Relaxed structures: R-3m Bi(0001) on P63/mmc Ru(0001)

1 cell of Bi(0001) on 3 of Ru(0001), with [11-20] along [1-100]; the film is strained by +3.4% and +3.4% in the plane and −4.6% along its normal. The learned potential PET-MAD placed the film on the substrate, for up to three pairs of terminations. DFT then relaxed up to 6 Å on each side of the interface, with the rest of the substrate held and the rest of the film rigid, and the same atoms of each slab alone.

The interface (Bi6Ru18), relaxed in r2SCAN+rVV10:
24
Lattice="0 4.6751 0 -4.0487 -2.3375 0 0 0 35.84" pbc="T T F"
Ru -4.048 -0.78 6.805
Ru -2.698 1.557 6.805
Ru -1.349 3.895 6.805
Ru -2.699 -1.558 8.858
Ru -1.349 0.78 8.858
Ru 0 3.117 8.858
Ru -2.7 1.557 11.009
Ru -0.001 1.557 11.009
Ru -1.35 3.895 11.009
Ru -4.043 0.773 13.159
Ru -1.343 0.772 13.158
Ru -2.694 3.109 13.159
Ru -4.039 -0.79 15.304
Ru -2.687 1.547 15.272
Ru -1.341 3.887 15.281
Ru -4.034 0.771 17.338
Ru -1.333 0.761 17.341
Ru -2.681 3.1 17.336
Bi -0.066 1.624 19.73
Bi -2.72 1.704 21.346
Bi -1.418 -0.77 23.454
Bi -0.032 1.643 25.042
Bi -2.723 1.662 27.525
Bi -1.372 -0.679 29.053

The strained slab of R-3m Bi(0001) alone (Bi6), relaxed in r2SCAN+rVV10:
6
Lattice="0 4.6751 0 -4.0487 -2.3375 0 0 0 23.04" pbc="T T F"
Bi -0.003 1.555 6.759
Bi -2.698 1.562 8.329
Bi -1.35 -0.768 10.722
Bi -4.045 -0.762 12.263
Bi -2.687 1.595 14.746
Bi -1.337 -0.746 16.274
